Relaxed structures from a DFT study of the etch step (*Ge)2GeBr2 + HF(g) → (*Ge)GeBr2F + *GeH (HF breaking the Ge-Ge back bond; once the site has reacted with 1 Br2) on Ge(100)-(2×1), with one Br on each dimer atom

They can include metastable forms, forms that only their symmetry keeps from distorting, and reference structures, such as a clean host or a free molecule. Many lattices were held, and may come from another functional. Learned potentials proposed many of the starting structures, and made any amorphous part.

A slab (10 Br, 1 F, 56 Ge and 17 H atoms), relaxed in r2SCAN+rVV10 with the first 32 atoms held:
84
Lattice="11.3135 0 0 0 11.3135 0 0 0 30" pbc="T T F"
H 3.68 0.85 6.01
H 9.33 0.85 6
H 4.81 1.98 6.01
H 10.47 1.98 6
H 0.85 3.67 6
H 6.51 3.68 6.01
H 1.98 4.81 6
H 7.64 4.81 6.01
H 3.67 6.5 6
H 9.33 6.51 6.01
H 4.81 7.64 6
H 10.46 7.64 6.01
H 0.85 9.33 6.01
H 6.5 9.33 6
H 1.98 10.46 6.01
H 7.64 10.47 6
Ge 2.83 0 6.94
Ge 8.49 0 6.94
Ge 0 2.83 6.94
Ge 5.66 2.83 6.94
Ge 2.83 5.66 6.94
Ge 8.49 5.66 6.94
Ge 0 8.49 6.94
Ge 5.66 8.49 6.94
Ge 1.41 1.41 8.35
Ge 7.07 1.41 8.35
Ge 4.24 4.24 8.35
Ge 9.9 4.24 8.35
Ge 1.41 7.07 8.35
Ge 7.07 7.07 8.35
Ge 4.24 9.9 8.35
Ge 9.9 9.9 8.35
Ge 5.672 11.303 9.748
Ge 11.296 0.014 9.766
Ge 2.802 2.849 9.768
Ge 8.506 2.808 9.754
Ge 0.014 5.642 9.788
Ge 5.626 5.674 9.765
Ge 2.853 8.457 9.757
Ge 8.477 8.487 9.754
Ge 4.217 1.397 11.105
Ge 7.088 4.255 11.093
Ge 9.861 7.043 11.146
Ge 1.414 9.879 11.096
Ge 9.9 1.426 11.243
Ge 7.067 9.897 11.186
Ge 1.44 4.245 11.29
Ge 4.28 7.115 11.26
Ge 5.723 2.776 12.449
Ge 0.007 8.459 12.478
Ge 2.806 11.294 12.495
Ge 8.357 5.714 12.559
Ge 8.516 11.247 12.642
Ge 11.279 2.849 12.725
Ge 5.744 8.499 12.696
Ge 2.881 5.704 12.756
Ge 1.4 1.313 14.016
Ge 6.959 1.294 13.962
Ge 4.283 4 13.982
Ge 9.79 4.367 14.022
Ge 9.952 9.797 14.013
Ge 4.165 9.895 14.001
Ge 1.309 7.092 14.066
Ge 6.884 6.891 14.15
Ge 8.164 2.966 15.238
Ge 8.855 7.969 15.194
Ge 5.075 0.434 15.306
Ge 3.277 2.198 15.289
Ge 10.691 6.231 15.332
Ge 2.284 8.966 15.286
Ge 0.503 10.739 15.29
Br 6.05 4.134 15.991
H 5.933 6.894 16.134
F 5.422 7.245 16.868
Br 8.908 2.274 17.279
Br 2.765 2.951 17.406
Br 8.486 8.705 17.353
Br 11.187 5.661 17.508
Br 2.674 8.507 17.512
Br 0.201 11.24 17.517
Br 5.611 11.287 17.489
Br 7.444 5.424 19.085
Ge 5.236 6.302 19.107
Br 5.633 8.406 20.1

A slab (10 Br, 1 F, 56 Ge and 17 H atoms), relaxed in r2SCAN+rVV10 with the first 32 atoms held:
84
Lattice="11.3135 0 0 0 11.3135 0 0 0 30" pbc="T T F"
H 3.68 0.85 6.01
H 9.33 0.85 6
H 4.81 1.98 6.01
H 10.47 1.98 6
H 0.85 3.67 6
H 6.51 3.68 6.01
H 1.98 4.81 6
H 7.64 4.81 6.01
H 3.67 6.5 6
H 9.33 6.51 6.01
H 4.81 7.64 6
H 10.46 7.64 6.01
H 0.85 9.33 6.01
H 6.5 9.33 6
H 1.98 10.46 6.01
H 7.64 10.47 6
Ge 2.83 0 6.94
Ge 8.49 0 6.94
Ge 0 2.83 6.94
Ge 5.66 2.83 6.94
Ge 2.83 5.66 6.94
Ge 8.49 5.66 6.94
Ge 0 8.49 6.94
Ge 5.66 8.49 6.94
Ge 1.41 1.41 8.35
Ge 7.07 1.41 8.35
Ge 4.24 4.24 8.35
Ge 9.9 4.24 8.35
Ge 1.41 7.07 8.35
Ge 7.07 7.07 8.35
Ge 4.24 9.9 8.35
Ge 9.9 9.9 8.35
Ge 5.671 11.304 9.732
Ge 11.294 0.02 9.771
Ge 2.8 2.848 9.77
Ge 8.502 2.811 9.761
Ge 0.02 5.638 9.78
Ge 5.632 5.672 9.769
Ge 2.851 8.456 9.756
Ge 8.474 8.486 9.754
Ge 4.227 1.39 11.089
Ge 7.085 4.256 11.115
Ge 9.886 7.052 11.131
Ge 1.419 9.884 11.092
Ge 7.074 9.923 11.177
Ge 9.888 1.429 11.255
Ge 1.433 4.25 11.294
Ge 4.265 7.094 11.262
Ge 5.72 2.749 12.443
Ge 8.409 5.712 12.547
Ge 0.012 8.471 12.471
Ge 2.819 11.295 12.484
Ge 11.258 2.87 12.735
Ge 5.666 8.584 12.652
Ge 8.523 11.235 12.666
Ge 2.871 5.691 12.773
Ge 1.356 1.283 13.97
Ge 6.956 1.282 13.981
Ge 4.222 3.92 13.953
Ge 7.065 7.16 14.014
Ge 9.89 9.702 14.026
Ge 9.782 4.39 14.088
Ge 1.3 7.104 14.059
Ge 4.144 9.917 14.05
H 6.036 6.25 14.66
Ge 0.44 10.736 15.237
Ge 5.053 0.458 15.333
Ge 3.202 2.15 15.267
Ge 8.118 2.987 15.261
Ge 2.241 8.993 15.276
Ge 10.731 6.242 15.41
Ge 8.854 7.962 15.479
Br 5.902 4.114 15.88
F 5.644 8.233 16.275
Br 8.526 9.539 17.145
Br 0.291 0.124 17.432
Br 8.755 2.353 17.355
Br 2.782 2.98 17.372
Br 0.194 5.588 17.471
Br 7.932 6.145 17.5
Br 2.615 8.578 17.517
Br 5.468 0.141 17.556
Ge 5.4 7.008 17.637
Br 5.739 8.396 19.552

A slab (10 Br, 1 F, 56 Ge and 17 H atoms), relaxed in r2SCAN+rVV10 with the first 32 atoms held:
84
Lattice="11.3135 0 0 0 11.3135 0 0 0 30" pbc="T T F"
H 3.68 0.85 6.01
H 9.33 0.85 6
H 4.81 1.98 6.01
H 10.47 1.98 6
H 0.85 3.67 6
H 6.51 3.68 6.01
H 1.98 4.81 6
H 7.64 4.81 6.01
H 3.67 6.5 6
H 9.33 6.51 6.01
H 4.81 7.64 6
H 10.46 7.64 6.01
H 0.85 9.33 6.01
H 6.5 9.33 6
H 1.98 10.46 6.01
H 7.64 10.47 6
Ge 2.83 0 6.94
Ge 8.49 0 6.94
Ge 0 2.83 6.94
Ge 5.66 2.83 6.94
Ge 2.83 5.66 6.94
Ge 8.49 5.66 6.94
Ge 0 8.49 6.94
Ge 5.66 8.49 6.94
Ge 1.41 1.41 8.35
Ge 7.07 1.41 8.35
Ge 4.24 4.24 8.35
Ge 9.9 4.24 8.35
Ge 1.41 7.07 8.35
Ge 7.07 7.07 8.35
Ge 4.24 9.9 8.35
Ge 9.9 9.9 8.35
Ge 5.653 0.002 9.748
Ge 8.519 2.8 9.749
Ge 11.286 0.03 9.765
Ge 2.828 2.837 9.79
Ge 0.022 5.625 9.757
Ge 5.624 5.673 9.763
Ge 2.831 8.473 9.758
Ge 8.467 8.493 9.765
Ge 7.073 4.218 11.075
Ge 9.904 7.045 11.108
Ge 1.409 9.919 11.103
Ge 4.262 1.403 11.172
Ge 4.202 7.058 11.237
Ge 7.052 9.926 11.191
Ge 9.918 1.448 11.268
Ge 1.413 4.241 11.256
Ge 2.778 0.022 12.537
Ge 5.771 2.79 12.537
Ge 8.467 5.608 12.473
Ge 0.013 8.471 12.462
Ge 8.466 0.009 12.648
Ge 5.591 8.547 12.611
Ge 2.801 5.655 12.734
Ge 0.013 2.868 12.768
Ge 7.14 7.13 13.824
Ge 9.944 9.865 13.92
Ge 4.302 4.096 13.965
Ge 4.141 9.947 14.032
Ge 7.127 1.432 14.141
Ge 9.842 4.368 14.1
Ge 1.33 7.163 14.078
Ge 1.464 1.39 14.151
Ge 5.757 5.649 15.129
Ge 8.905 8.07 15.2
Ge 5.179 0.434 15.301
Ge 3.461 2.256 15.343
Ge 10.693 6.343 15.326
Ge 2.246 9.053 15.349
Ge 0.442 10.766 15.266
F 1.719 4.616 15.45
Ge 8.681 2.773 15.651
H 1.107 4.073 15.964
Br 4.465 6.787 16.63
Br 11.06 2.715 16.654
Br 7.267 4.707 16.755
Br 8.006 8.516 17.275
Br 10.909 10.76 17.415
Br 5.264 10.933 17.458
Br 8.036 1.603 17.608
Br 3.271 2.828 17.58
Br 11.041 6.143 17.604
Br 2.382 8.824 17.665

A slab (10 Br, 1 F, 56 Ge and 17 H atoms), relaxed in r2SCAN+rVV10 with the first 32 atoms held:
84
Lattice="11.3135 0 0 0 11.3135 0 0 0 30" pbc="T T F"
H 3.68 0.85 6.01
H 9.33 0.85 6
H 4.81 1.98 6.01
H 10.47 1.98 6
H 0.85 3.67 6
H 6.51 3.68 6.01
H 1.98 4.81 6
H 7.64 4.81 6.01
H 3.67 6.5 6
H 9.33 6.51 6.01
H 4.81 7.64 6
H 10.46 7.64 6.01
H 0.85 9.33 6.01
H 6.5 9.33 6
H 1.98 10.46 6.01
H 7.64 10.47 6
Ge 2.83 0 6.94
Ge 8.49 0 6.94
Ge 0 2.83 6.94
Ge 5.66 2.83 6.94
Ge 2.83 5.66 6.94
Ge 8.49 5.66 6.94
Ge 0 8.49 6.94
Ge 5.66 8.49 6.94
Ge 1.41 1.41 8.35
Ge 7.07 1.41 8.35
Ge 4.24 4.24 8.35
Ge 9.9 4.24 8.35
Ge 1.41 7.07 8.35
Ge 7.07 7.07 8.35
Ge 4.24 9.9 8.35
Ge 9.9 9.9 8.35
Ge 5.663 11.306 9.74
Ge 11.29 0.021 9.764
Ge 2.833 2.839 9.785
Ge 8.516 2.803 9.756
Ge 0.005 5.633 9.762
Ge 5.626 5.673 9.761
Ge 2.839 8.465 9.759
Ge 8.474 8.492 9.765
Ge 4.278 1.401 11.149
Ge 7.077 4.236 11.087
Ge 9.885 7.044 11.138
Ge 1.409 9.902 11.102
Ge 1.397 4.238 11.236
Ge 4.225 7.068 11.245
Ge 7.058 9.916 11.188
Ge 9.911 1.429 11.258
Ge 2.78 0.037 12.493
Ge 5.8 2.765 12.528
Ge 8.397 5.663 12.528
Ge 0.03 8.447 12.484
Ge 5.611 8.565 12.633
Ge 11.293 2.872 12.737
Ge 2.81 5.638 12.698
Ge 8.486 11.282 12.659
Ge 4.308 4.081 13.913
Ge 7.081 7.162 13.964
Ge 9.956 9.822 13.96
Ge 4.149 9.994 13.997
Ge 1.433 1.381 14.084
Ge 7.174 1.421 14.149
Ge 9.807 4.382 14.075
Ge 1.383 7.138 14.084
Ge 5.636 5.631 15.194
Ge 5.157 0.519 15.262
Ge 3.382 2.283 15.29
Ge 10.767 6.274 15.321
Ge 8.964 8.02 15.29
Ge 2.298 9.066 15.318
Ge 0.475 10.756 15.255
Ge 8.775 2.748 15.654
F 5.691 8.644 15.95
Br 11.122 2.711 16.372
Br 3.954 6.195 16.661
H 5.69 9.26 16.676
Br 7.176 4.785 16.782
Br 11.046 10.85 17.439
Br 3.041 2.755 17.527
Br 8.377 8.452 17.487
Br 5.401 11.202 17.514
Br 0.003 6.013 17.552
Br 2.617 8.982 17.617
Br 8.196 1.843 17.756

A slab (10 Br, 1 F, 56 Ge and 17 H atoms), relaxed in r2SCAN+rVV10 with the first 32 atoms held:
84
Lattice="11.3135 0 0 0 11.3135 0 0 0 30" pbc="T T F"
H 3.68 0.85 6.01
H 9.33 0.85 6
H 4.81 1.98 6.01
H 10.47 1.98 6
H 0.85 3.67 6
H 6.51 3.68 6.01
H 1.98 4.81 6
H 7.64 4.81 6.01
H 3.67 6.5 6
H 9.33 6.51 6.01
H 4.81 7.64 6
H 10.46 7.64 6.01
H 0.85 9.33 6.01
H 6.5 9.33 6
H 1.98 10.46 6.01
H 7.64 10.47 6
Ge 2.83 0 6.94
Ge 8.49 0 6.94
Ge 0 2.83 6.94
Ge 5.66 2.83 6.94
Ge 2.83 5.66 6.94
Ge 8.49 5.66 6.94
Ge 0 8.49 6.94
Ge 5.66 8.49 6.94
Ge 1.41 1.41 8.35
Ge 7.07 1.41 8.35
Ge 4.24 4.24 8.35
Ge 9.9 4.24 8.35
Ge 1.41 7.07 8.35
Ge 7.07 7.07 8.35
Ge 4.24 9.9 8.35
Ge 9.9 9.9 8.35
Ge 5.665 11.305 9.74
Ge 11.292 0.02 9.765
Ge 2.832 2.841 9.784
Ge 8.518 2.801 9.757
Ge 11.309 5.638 9.761
Ge 5.629 5.671 9.761
Ge 2.84 8.465 9.758
Ge 8.473 8.493 9.767
Ge 4.29 1.41 11.146
Ge 7.08 4.237 11.089
Ge 9.876 7.043 11.146
Ge 1.414 9.903 11.103
Ge 1.383 4.236 11.227
Ge 4.226 7.065 11.243
Ge 7.061 9.919 11.192
Ge 9.914 1.427 11.26
Ge 2.793 0.046 12.483
Ge 5.811 2.77 12.536
Ge 8.393 5.656 12.545
Ge 0.027 8.45 12.483
Ge 5.617 8.561 12.632
Ge 11.294 2.867 12.743
Ge 2.799 5.627 12.678
Ge 8.488 11.287 12.665
Ge 4.28 4.068 13.896
Ge 7.065 7.153 13.985
Ge 9.941 9.808 13.964
Ge 4.174 10.01 13.982
Ge 1.442 1.376 14.085
Ge 9.81 4.377 14.097
Ge 1.384 7.128 14.072
Ge 7.182 1.421 14.165
Ge 5.565 5.636 15.178
Ge 0.468 10.75 15.239
Ge 5.191 0.505 15.293
Ge 3.399 2.258 15.296
Ge 10.773 6.277 15.325
Ge 8.952 8.009 15.309
Ge 2.303 9.081 15.257
Ge 8.801 2.743 15.691
F 5.583 8.591 16.073
Br 11.191 2.683 16.326
Br 3.802 6.12 16.612
Br 6.998 4.67 16.769
H 4.973 8.772 16.773
Br 11.088 10.803 17.444
Br 5.582 0.026 17.52
Br 3.046 2.72 17.532
Br 8.363 8.422 17.498
Br 0.036 6.023 17.551
Br 2.799 9.108 17.557
Br 8.37 2.014 17.896

A slab (10 Br, 1 F, 56 Ge and 17 H atoms), relaxed in r2SCAN+rVV10 with the first 32 atoms held:
84
Lattice="11.3135 0 0 0 11.3135 0 0 0 30" pbc="T T F"
H 3.68 0.85 6.01
H 9.33 0.85 6
H 4.81 1.98 6.01
H 10.47 1.98 6
H 0.85 3.67 6
H 6.51 3.68 6.01
H 1.98 4.81 6
H 7.64 4.81 6.01
H 3.67 6.5 6
H 9.33 6.51 6.01
H 4.81 7.64 6
H 10.46 7.64 6.01
H 0.85 9.33 6.01
H 6.5 9.33 6
H 1.98 10.46 6.01
H 7.64 10.47 6
Ge 2.83 0 6.94
Ge 8.49 0 6.94
Ge 0 2.83 6.94
Ge 5.66 2.83 6.94
Ge 2.83 5.66 6.94
Ge 8.49 5.66 6.94
Ge 0 8.49 6.94
Ge 5.66 8.49 6.94
Ge 1.41 1.41 8.35
Ge 7.07 1.41 8.35
Ge 4.24 4.24 8.35
Ge 9.9 4.24 8.35
Ge 1.41 7.07 8.35
Ge 7.07 7.07 8.35
Ge 4.24 9.9 8.35
Ge 9.9 9.9 8.35
Ge 8.528 2.783 9.746
Ge 11.294 0.016 9.763
Ge 2.811 2.845 9.753
Ge 0.003 5.639 9.789
Ge 5.622 5.688 9.755
Ge 2.818 8.493 9.754
Ge 8.465 8.497 9.752
Ge 5.671 11.305 9.789
Ge 7.09 4.228 11.032
Ge 4.239 1.451 11.14
Ge 9.856 7.069 11.142
Ge 1.398 9.917 11.135
Ge 1.428 4.215 11.247
Ge 4.206 7.107 11.216
Ge 7.093 9.876 11.245
Ge 9.918 1.395 11.261
Ge 2.816 0.04 12.516
Ge 5.693 2.913 12.489
Ge 8.39 5.629 12.504
Ge 11.278 8.489 12.508
Ge 0.043 2.79 12.722
Ge 2.854 5.642 12.676
Ge 5.667 8.458 12.684
Ge 8.522 11.262 12.71
Ge 7.008 1.432 13.938
Ge 9.86 4.301 13.951
Ge 4.606 4.514 14.024
Ge 6.768 6.694 14.048
Ge 1.336 7.086 13.978
Ge 4.224 9.981 13.98
Ge 1.55 1.404 14.145
Ge 9.926 9.772 14.126
Ge 8.807 7.778 15.243
Ge 2.415 8.894 15.197
Ge 5.161 0.558 15.267
Ge 3.543 2.527 15.286
Ge 8.374 2.915 15.284
Ge 10.759 6.142 15.268
Ge 0.646 10.679 15.397
Br 9.654 1.645 16.723
Br 6.997 4.189 16.679
Br 3.157 8.068 17.232
Br 11.22 5.543 17.443
Br 5.751 11.281 17.412
Br 2.995 2.954 17.485
Br 8.562 8.487 17.473
Br 0.569 10.782 17.719
Ge 6.308 7.008 18.76
F 4.115 6.536 20.06
Br 7.68 5.693 20.153
Br 6.037 8.934 20.225
H 4.341 7.332 20.508

A slab (10 Br, 1 F, 56 Ge and 17 H atoms), relaxed in r2SCAN+rVV10 with the first 32 atoms held:
84
Lattice="11.3135 0 0 0 11.3135 0 0 0 30" pbc="T T F"
H 3.68 0.85 6.01
H 9.33 0.85 6
H 4.81 1.98 6.01
H 10.47 1.98 6
H 0.85 3.67 6
H 6.51 3.68 6.01
H 1.98 4.81 6
H 7.64 4.81 6.01
H 3.67 6.5 6
H 9.33 6.51 6.01
H 4.81 7.64 6
H 10.46 7.64 6.01
H 0.85 9.33 6.01
H 6.5 9.33 6
H 1.98 10.46 6.01
H 7.64 10.47 6
Ge 2.83 0 6.94
Ge 8.49 0 6.94
Ge 0 2.83 6.94
Ge 5.66 2.83 6.94
Ge 2.83 5.66 6.94
Ge 8.49 5.66 6.94
Ge 0 8.49 6.94
Ge 5.66 8.49 6.94
Ge 1.41 1.41 8.35
Ge 7.07 1.41 8.35
Ge 4.24 4.24 8.35
Ge 9.9 4.24 8.35
Ge 1.41 7.07 8.35
Ge 7.07 7.07 8.35
Ge 4.24 9.9 8.35
Ge 9.9 9.9 8.35
Ge 8.474 8.499 9.735
Ge 5.655 0.017 9.785
Ge 11.304 0.007 9.768
Ge 2.818 2.849 9.77
Ge 8.505 2.795 9.757
Ge 0.035 5.625 9.756
Ge 5.61 5.68 9.758
Ge 2.84 8.453 9.766
Ge 7.062 4.25 11.071
Ge 9.943 7.092 11.068
Ge 1.429 9.894 11.121
Ge 9.915 1.414 11.242
Ge 4.248 1.486 11.189
Ge 7.054 9.872 11.188
Ge 1.421 4.222 11.26
Ge 4.187 7.027 11.273
Ge 8.494 5.676 12.37
Ge 2.818 0.019 12.509
Ge 0.03 8.458 12.513
Ge 5.712 2.925 12.601
Ge 5.631 8.475 12.628
Ge 8.496 11.259 12.614
Ge 0.019 2.816 12.726
Ge 2.772 5.616 12.802
Ge 7.142 7.025 13.846
Ge 7.033 1.367 13.944
Ge 9.832 4.372 13.917
Ge 9.949 9.834 13.987
Ge 4.191 9.925 13.973
Ge 1.416 1.283 14.109
Ge 4.208 4.114 14.214
Ge 1.303 7.098 14.163
H 6.465 5.941 14.693
Ge 8.44 2.873 15.208
Ge 8.881 8.016 15.182
Ge 5.201 0.431 15.255
Ge 10.6 6.229 15.317
F 4.481 7.222 15.303
Ge 2.36 9.01 15.286
Ge 0.499 10.658 15.34
Ge 3.34 2.104 15.364
Ge 4.456 5.665 16.17
Br 10.003 1.875 16.573
Br 7.074 3.851 16.793
Br 2.252 5.448 16.851
Br 8.118 8.543 17.283
Br 5.988 0.106 17.395
Br 3.097 8.946 17.475
Br 2.83 2.101 17.622
Br 10.448 5.637 17.562
Br 11.311 10.48 17.611
Br 5.418 6.2 18.197

A slab (10 Br, 1 F, 56 Ge and 17 H atoms), relaxed in r2SCAN+rVV10 with the first 32 atoms held:
84
Lattice="11.3135 0 0 0 11.3135 0 0 0 30" pbc="T T F"
H 3.68 0.85 6.01
H 9.33 0.85 6
H 4.81 1.98 6.01
H 10.47 1.98 6
H 0.85 3.67 6
H 6.51 3.68 6.01
H 1.98 4.81 6
H 7.64 4.81 6.01
H 3.67 6.5 6
H 9.33 6.51 6.01
H 4.81 7.64 6
H 10.46 7.64 6.01
H 0.85 9.33 6.01
H 6.5 9.33 6
H 1.98 10.46 6.01
H 7.64 10.47 6
Ge 2.83 0 6.94
Ge 8.49 0 6.94
Ge 0 2.83 6.94
Ge 5.66 2.83 6.94
Ge 2.83 5.66 6.94
Ge 8.49 5.66 6.94
Ge 0 8.49 6.94
Ge 5.66 8.49 6.94
Ge 1.41 1.41 8.35
Ge 7.07 1.41 8.35
Ge 4.24 4.24 8.35
Ge 9.9 4.24 8.35
Ge 1.41 7.07 8.35
Ge 7.07 7.07 8.35
Ge 4.24 9.9 8.35
Ge 9.9 9.9 8.35
Ge 2.857 8.469 9.749
Ge 5.681 11.276 9.742
Ge 11.289 0.026 9.767
Ge 2.823 2.835 9.779
Ge 8.513 2.824 9.763
Ge 11.285 5.648 9.774
Ge 5.63 5.674 9.769
Ge 8.473 8.483 9.761
Ge 4.272 1.366 11.11
Ge 7.056 4.229 11.116
Ge 1.424 9.898 11.082
Ge 1.366 4.234 11.215
Ge 9.831 7.047 11.184
Ge 4.233 7.078 11.25
Ge 7.084 9.887 11.214
Ge 9.91 1.451 11.256
Ge 2.788 0.034 12.485
Ge 5.764 2.71 12.49
Ge 0.044 8.455 12.456
Ge 2.783 5.634 12.631
Ge 8.332 5.658 12.621
Ge 5.624 8.556 12.692
Ge 8.511 11.293 12.65
Ge 11.285 2.883 12.759
Ge 4.329 4.156 13.785
Ge 10.105 9.945 13.924
Ge 1.393 7.125 14.027
Ge 4.184 10.033 14.007
Ge 1.52 1.445 14.088
Ge 7.169 1.402 14.131
Ge 9.8 4.425 14.131
Ge 7.133 7.253 14.125
H 5.459 5.083 14.246
Ge 9.11 8.189 15.222
Ge 5.16 0.556 15.314
Ge 3.467 2.428 15.272
Ge 10.783 6.327 15.345
Ge 2.362 8.988 15.265
Ge 0.649 10.798 15.294
Ge 8.797 2.694 15.613
F 4.139 6.388 15.716
Ge 5.851 6.442 16.141
Br 11.136 2.701 16.331
Br 6.508 4.256 16.713
Br 8.571 9.03 17.293
Br 3.029 3.093 17.443
Br 2.609 8.421 17.476
Br 5.224 11.118 17.496
Br 11.067 5.992 17.609
Br 0.216 10.968 17.556
Br 8.213 1.756 17.693
Br 5.782 7.261 18.281
